Relaxed point defects in Zn2Si2SbAs3 (C2)

Each is one defect in a periodic cell, named by the atoms that it adds and removes. Nearby atoms may have rearranged, and its site needn't be the most stable one. Unless it was free, the lattice is the bulk crystal's, which may come from another functional.

Au in place of one Zn atom (As36AuSb12Si24Zn23, charge +1), relaxed in r2SCAN:
96
Lattice="1.1127 8.5644 10.2535 -1.1127 8.5644 -10.2535 -12.4981 5.7096 0.0189" pbc="T T T"
As -4.892 10.063 -8.861
As -11.162 12.923 -8.907
As -8.64 10.019 -7.675
Si -4.246 11.555 -7.111
Si -10.582 14.418 -7.14
As -6.12 12.918 -6.465
As -12.402 15.896 -6.525
Zn -7.967 11.431 -5.804
Au -1.638 8.555 -5.746
Sb -9.959 12.96 -5.128
Sb -3.649 10.141 -5.028
Zn -11.943 11.428 -4.469
Zn -5.662 14.282 -4.452
Zn -5.629 8.521 -4.446
Zn -11.925 17.135 -4.427
As -7.455 10.096 -3.78
As -1.23 12.961 -3.762
As -7.495 15.794 -3.771
As -1.324 7.165 -3.701
Si -3.135 5.788 -3.064
Si -9.317 8.724 -3.123
Si -3.063 11.619 -3.051
Si -9.332 14.42 -3.129
As -11.232 10.045 -2.56
As -11.248 15.709 -2.575
As -4.99 7.155 -2.536
As -4.983 12.918 -2.547
Si -0.619 3.003 -2.012
Si -6.885 5.849 -1.988
Si -0.651 8.711 -1.991
Si -6.858 11.58 -1.998
Si -0.598 14.433 -1.992
Si -6.862 17.269 -1.997
As -8.703 12.95 -1.36
As -2.466 4.333 -1.309
As -8.707 7.238 -1.345
As -2.463 10.095 -1.318
As -2.445 15.791 -1.34
As -8.704 18.632 -1.346
Zn -10.526 5.719 -0.67
Zn -4.29 8.573 -0.669
Zn -10.531 11.448 -0.689
Zn -4.276 14.288 -0.654
Zn -10.519 17.096 -0.698
Zn -4.286 2.818 -0.641
Sb -6.252 4.383 0.012
Sb -0.016 7.247 0.01
Sb -12.497 7.258 0.012
Sb -6.255 10.114 0.005
Sb -6.251 15.819 0.016
Sb -12.484 18.632 -0.012
Zn -2.002 5.723 0.689
Zn -8.215 8.563 0.689
Zn -1.962 11.424 0.713
Zn -8.218 14.266 0.686
Zn -1.955 17.125 0.693
Zn -8.216 19.967 0.69
As -10.025 10.117 1.332
As -3.821 7.233 1.364
As -3.794 12.936 1.364
As -10.046 15.785 1.357
Si -5.646 5.846 2.015
Si -11.883 8.788 1.959
Si -5.636 11.571 2.014
Si -11.884 14.428 2.022
Si -5.633 17.271 2.027
Si -11.86 20.085 1.983
As -1.22 15.688 2.538
As -1.281 4.345 2.566
As -7.552 7.159 2.576
As -1.282 10.021 2.577
As -7.521 12.892 2.578
Si -3.181 8.713 3.129
Si -9.423 11.583 3.123
Si -3.14 14.412 3.131
Si -9.416 17.263 3.129
As -5.029 10.076 3.772
As -11.261 12.943 3.784
As -4.99 15.782 3.776
As -11.262 18.625 3.773
Zn -6.857 8.567 4.45
Zn -0.593 5.728 4.456
Zn -0.591 11.417 4.456
Zn -6.823 14.273 4.469
Sb -2.572 7.252 5.135
Sb -8.829 10.109 5.123
Sb -2.576 12.938 5.139
Sb -8.807 15.808 5.138
Zn -4.546 11.396 5.81
Zn -10.785 14.272 5.824
As -0.122 10.074 6.486
As -6.368 12.918 6.494
Si -1.961 8.711 7.145
Si -8.213 11.555 7.148
As -3.857 10.017 7.706
As -10.097 12.88 7.703

Au in place of one Zn atom (As36AuSb12Si24Zn23, charge -1), relaxed in r2SCAN:
96
Lattice="1.1127 8.5644 10.2535 -1.1127 8.5644 -10.2535 -12.4981 5.7096 0.0189" pbc="T T T"
As -4.903 10.073 -8.877
As -11.172 12.938 -8.88
As -8.642 10.029 -7.676
Si -4.288 11.562 -7.105
Si -10.54 14.448 -7.126
As -6.128 12.948 -6.492
As -12.341 15.835 -6.476
Au -1.663 8.543 -5.791
Zn -7.959 11.437 -5.793
Sb -3.688 10.109 -5.111
Sb -9.936 12.973 -5.126
Zn -5.646 8.569 -4.443
Zn -11.892 11.422 -4.42
Zn -5.655 14.269 -4.449
Zn -11.898 17.131 -4.434
As -7.484 10.079 -3.764
As -1.233 12.934 -3.779
As -7.48 15.797 -3.77
As -1.214 7.187 -3.727
Si -3.048 5.847 -3.084
Si -9.318 8.714 -3.095
Si -3.088 11.576 -3.131
Si -9.316 14.422 -3.122
As -4.955 7.167 -2.559
As -11.218 15.719 -2.556
As -11.215 10.017 -2.542
As -4.972 12.897 -2.546
Si -0.614 2.999 -1.992
Si -6.848 5.862 -1.994
Si -0.615 8.695 -1.999
Si -6.86 11.572 -2
Si -0.61 14.413 -2.011
Si -6.855 17.282 -2.003
As -2.45 10.086 -1.369
As -8.698 12.945 -1.352
As -2.452 15.791 -1.374
As -2.459 4.351 -1.321
As -8.696 7.219 -1.342
As -8.692 18.652 -1.342
Zn -10.531 5.716 -0.653
Zn -4.271 8.574 -0.682
Zn -10.529 11.44 -0.674
Zn -4.282 14.285 -0.666
Zn -10.519 17.118 -0.684
Zn -4.277 2.839 -0.648
Sb -0.003 1.545 0.012
Sb -6.244 4.402 0.01
Sb -6.255 10.102 0
Sb -12.491 12.977 0.036
Sb -6.25 15.833 0.012
Sb -12.485 18.652 0.001
Zn -1.951 5.706 0.698
Zn -8.223 8.563 0.689
Zn -1.97 11.412 0.666
Zn -8.215 14.276 0.687
Zn -1.975 17.113 0.666
Zn -8.222 19.996 0.698
As -3.783 7.234 1.345
As -10.04 10.107 1.345
As -3.807 12.921 1.353
As -10.043 15.796 1.371
Si -5.624 5.874 2.005
Si -11.858 8.724 2.022
Si -5.641 11.56 2.003
Si -11.876 14.425 2.039
Si -5.631 17.279 2.025
Si -11.905 20.125 2.006
As -1.294 15.718 2.518
As -1.274 4.304 2.572
As -7.517 7.173 2.565
As -1.278 10.033 2.565
As -7.53 12.881 2.574
Si -3.176 8.719 3.116
Si -9.427 11.571 3.132
Si -3.162 14.417 3.1
Si -9.43 17.288 3.139
As -5.014 10.088 3.776
As -11.259 12.944 3.805
As -5.003 15.786 3.776
As -11.268 18.657 3.787
Zn -0.595 5.713 4.447
Zn -6.845 8.575 4.452
Zn -0.597 11.434 4.452
Zn -6.836 14.285 4.457
Sb -2.572 7.257 5.119
Sb -8.815 10.118 5.145
Sb -2.552 12.99 5.134
Sb -8.81 15.826 5.142
Zn -4.516 11.438 5.808
Zn -10.775 14.28 5.836
As -0.115 10.085 6.479
As -6.357 12.944 6.492
Si -1.955 8.712 7.121
Si -8.194 11.577 7.144
As -3.846 10.031 7.694
As -10.097 12.877 7.714

Au in place of one Zn atom (As36AuSb12Si24Zn23, atomic moments summing to 0.6 μB), relaxed in r2SCAN:
96
Lattice="1.1127 8.5644 10.2535 -1.1127 8.5644 -10.2535 -12.4981 5.7096 0.0189" pbc="T T T"
As -4.907 10.071 -8.879
As -11.175 12.938 -8.886
As -8.65 10.029 -7.674
Si -4.263 11.554 -7.119
Si -10.574 14.436 -7.122
As -6.12 12.927 -6.471
As -12.374 15.883 -6.477
Au -1.635 8.516 -5.773
Zn -7.968 11.437 -5.797
Sb -3.662 10.111 -5.07
Sb -9.949 12.971 -5.121
Zn -5.638 8.524 -4.449
Zn -11.923 11.428 -4.449
Zn -5.654 14.279 -4.446
Zn -11.893 17.141 -4.411
As -7.462 10.085 -3.779
As -1.223 12.948 -3.77
As -7.484 15.796 -3.766
As -1.271 7.192 -3.69
Si -3.094 5.82 -3.073
Si -9.316 8.72 -3.111
Si -3.057 11.593 -3.087
Si -9.318 14.42 -3.118
As -11.227 10.034 -2.552
As -4.97 12.897 -2.551
As -4.972 7.163 -2.541
As -11.222 15.715 -2.55
Si -0.62 2.998 -2.002
Si -6.869 5.859 -1.989
Si -0.624 8.71 -1.974
Si -6.856 11.569 -2
Si -0.604 14.427 -2.003
Si -6.86 17.281 -1.997
As -8.696 12.942 -1.352
As -2.452 15.792 -1.369
As -2.461 4.347 -1.317
As -8.705 7.232 -1.343
As -2.453 10.094 -1.333
As -8.699 18.65 -1.34
Zn -4.285 2.841 -0.652
Zn -10.533 5.723 -0.656
Zn -4.281 8.576 -0.671
Zn -10.527 11.439 -0.679
Zn -4.278 14.287 -0.661
Zn -10.521 17.122 -0.676
Sb -0.008 1.546 0.005
Sb -6.25 4.4 0.016
Sb -6.259 10.104 0.004
Sb -12.494 12.966 0.042
Sb -6.254 15.827 0.013
Sb -12.49 18.653 0
Zn -1.968 5.713 0.694
Zn -8.218 8.559 0.692
Zn -1.964 11.422 0.695
Zn -8.219 14.27 0.689
Zn -1.983 17.116 0.663
Zn -8.224 19.993 0.698
As -10.029 10.108 1.342
As -3.799 7.231 1.353
As -3.811 12.92 1.353
As -10.048 15.792 1.367
Si -5.632 5.858 2.016
Si -11.865 8.748 1.994
Si -5.643 11.558 2.009
Si -11.88 14.426 2.04
Si -5.641 17.278 2.024
Si -11.899 20.121 1.997
As -1.295 15.707 2.514
As -1.272 4.32 2.568
As -7.54 7.16 2.577
As -1.282 10.026 2.576
As -7.529 12.88 2.577
Si -3.183 8.715 3.121
Si -9.428 11.574 3.133
Si -3.17 14.407 3.103
Si -9.431 17.28 3.135
As -5.021 10.083 3.779
As -11.264 12.941 3.802
As -5.007 15.781 3.77
As -11.275 18.65 3.778
Zn -0.598 5.719 4.453
Zn -6.848 8.568 4.454
Zn -0.6 11.432 4.456
Zn -6.842 14.282 4.46
Sb -2.573 7.259 5.125
Sb -8.812 10.116 5.141
Sb -2.569 12.974 5.134
Sb -8.817 15.822 5.141
Zn -4.533 11.424 5.811
Zn -10.782 14.277 5.835
As -0.12 10.08 6.48
As -6.365 12.941 6.492
Si -1.961 8.714 7.128
Si -8.201 11.574 7.149
As -3.852 10.029 7.699
As -10.095 12.886 7.715
